Relaxed crystal structures

HoTi3Sn (I4/mmm), relaxed in r2SCAN:
{"group": "I4/mmm", "cell": {"a": 4.151, "c": 27.962}, "sites": [["Ho", "4e", 0, 0, 0.0803], ["Ti", "4e", 0, 0, 0.251], ["Ti", "8g", 0, 0.5, 0.1784], ["Sn", "4e", 0, 0, 0.3969]]}

HoTi3Sn (P4/nmm), relaxed in r2SCAN:
{"group": "P4/nmm", "origin": 2, "cell": {"a": 4.168, "c": 12.166}, "sites": [["Ho", "2c", 0.25, 0.25, 0.0994], ["Sn", "2c", 0.25, 0.25, 0.835], ["Ti", "4f", 0.75, 0.25, 0.3365], ["Ti", "2c", 0.25, 0.25, 0.4994]]}

HoTi3Sn (P-3), relaxed in r2SCAN:
{"group": "P-3", "cell": {"a": 5.176, "c": 10.482}, "sites": [["Ti", "6g", 0.3272, -0.0163, 0.1018], ["Ho", "2d", "1/3", "2/3", 0.3803], ["Sn", "2d", "1/3", "2/3", 0.678]]}

HoTi3Sn (Pmma), relaxed in r2SCAN:
{"group": "Pmma", "cell": {"a": 4.182, "b": 4.176, "c": 24.273}, "sites": [["Ti", "2e", 0.25, 0, 0.9608], ["Ti", "2f", 0.25, 0.5, 0.0391], ["Sn", "2f", 0.25, 0.5, 0.874], ["Ho", "2e", 0.25, 0, 0.158], ["Ho", "2f", 0.25, 0.5, 0.7415], ["Sn", "2e", 0.25, 0, 0.2907], ["Ti", "2e", 0.25, 0, 0.6233], ["Ti", "2f", 0.25, 0.5, 0.3768], ["Ti", "2e", 0.25, 0, 0.4561], ["Ti", "2f", 0.25, 0.5, 0.5433]]}

HoTi3Sn (Pmma), relaxed in r2SCAN:
{"group": "Pmma", "cell": {"a": 4.181, "b": 4.182, "c": 48.473}, "sites": [["Ti", "2e", 0.25, 0, 0.9804], ["Ti", "2f", 0.25, 0.5, 0.0196], ["Sn", "2f", 0.25, 0.5, 0.9369], ["Ho", "2e", 0.25, 0, 0.079], ["Ho", "2f", 0.25, 0.5, 0.8706], ["Sn", "2e", 0.25, 0, 0.1454], ["Ti", "2e", 0.25, 0, 0.8111], ["Ti", "2f", 0.25, 0.5, 0.1888], ["Ti", "2e", 0.25, 0, 0.228], ["Ti", "2f", 0.25, 0.5, 0.7719], ["Sn", "2e", 0.25, 0, 0.7285], ["Ho", "2f", 0.25, 0.5, 0.2875], ["Ho", "2e", 0.25, 0, 0.6622], ["Sn", "2f", 0.25, 0.5, 0.354], ["Ti", "2e", 0.25, 0, 0.397], ["Ti", "2f", 0.25, 0.5, 0.6029], ["Ti", "2e", 0.25, 0, 0.5627], ["Ti", "2f", 0.25, 0.5, 0.4373], ["Ti", "2e", 0.25, 0, 0.4794], ["Ti", "2f", 0.25, 0.5, 0.5206]]}

HoTi3Sn (I4/mmm), relaxed in r2SCAN:
{"group": "I4/mmm", "cell": {"a": 4.17, "c": 24.445}, "sites": [["Ti", "2a", 0, 0, 0], ["Ti", "2b", 0, 0, 0.5], ["Ti", "8g", 0, 0.5, 0.0826], ["Ho", "4e", 0, 0, 0.2005], ["Sn", "4e", 0, 0, 0.3322]]}
